Relaxed structures: Al0.125Ga0.875N/AlN on AlN(0001)

Each layer is strained to the substrate's lattice, and an alloy is one quasirandom cell.

A superlattice of the two layers (Al27Ga21N48), relaxed in r2SCAN:
96
Lattice="6.204 0 0 -3.102 5.3728 0 0 0 30.5533" pbc="T T T"
N 0 1.829 0.642
N 3.102 1.791 0.622
N -1.518 4.457 0.642
N 1.518 4.457 0.642
Ga 1.55 0.894 1.298
Ga 4.653 0.894 1.298
Al 0 3.582 1.286
Ga 3.102 3.583 1.3
N 1.552 0.895 3.245
N 4.652 0.895 3.245
N 0 3.583 3.183
N 3.102 3.581 3.25
Ga 0 1.8 3.896
Ga 3.102 1.79 3.914
Ga -1.542 4.473 3.901
Ga 1.542 4.473 3.901
N 0 1.794 5.845
N 3.102 1.788 5.866
N -1.546 4.478 5.855
N 1.546 4.478 5.855
Ga 1.546 0.896 6.527
Ga 4.658 0.896 6.527
Ga 0 3.579 6.529
Ga 3.102 3.585 6.517
N 1.514 0.914 8.486
N 4.69 0.914 8.486
N 0 3.542 8.481
N 3.102 3.586 8.465
Al 0 1.794 9.127
Ga 3.102 1.79 9.121
Ga -1.547 4.477 9.132
Ga 1.547 4.477 9.132
N 0 1.832 11.027
N 3.102 1.792 11.065
N -1.517 4.459 11.087
N 1.517 4.459 11.087
Ga 1.543 0.9 11.718
Ga 4.661 0.9 11.718
Al 0 3.575 11.708
Ga 3.102 3.585 11.727
N 0 3.578 13.606
N 1.548 0.897 13.668
N 4.656 0.897 13.668
N 3.102 3.582 13.674
Ga 0 1.8 14.332
Ga 3.102 1.79 14.336
Ga -1.542 4.473 14.325
Ga 1.542 4.473 14.325
N 0 1.794 16.291
N 3.102 1.79 16.294
N -1.548 4.476 16.288
N 1.548 4.476 16.288
Al 1.551 0.895 16.878
Al 4.653 0.895 16.878
Al 0 3.582 16.884
Al 3.102 3.583 16.876
N 1.55 0.895 18.767
N 4.654 0.895 18.767
N 0 3.582 18.77
N 3.102 3.583 18.765
Al 0 1.79 19.368
Al 3.102 1.791 19.365
Al -1.552 4.477 19.368
Al 1.552 4.477 19.368
N 0 1.791 21.254
N 3.102 1.791 21.252
N -1.551 4.477 21.254
N 1.551 4.477 21.254
Al 1.551 0.895 21.852
Al 4.653 0.895 21.852
Al 0 3.582 21.852
Al 3.102 3.581 21.852
N 1.551 0.895 23.738
N 4.653 0.895 23.738
N 0 3.582 23.738
N 3.102 3.581 23.738
Al 0 1.79 24.336
Al 3.102 1.791 24.339
Al -1.551 4.477 24.336
Al 1.551 4.477 24.336
N 0 1.79 26.222
N 3.102 1.791 26.226
N -1.551 4.477 26.222
N 1.551 4.477 26.222
Al 1.55 0.894 26.823
Al 4.654 0.894 26.823
Al 0 3.582 26.818
Al 3.102 3.583 26.822
N 1.549 0.894 28.709
N 4.655 0.894 28.709
N 0 3.582 28.701
N 3.102 3.584 28.709
Al 0 1.794 29.308
Al 3.102 1.791 29.296
Al -1.548 4.475 29.307
Al 1.548 4.475 29.307
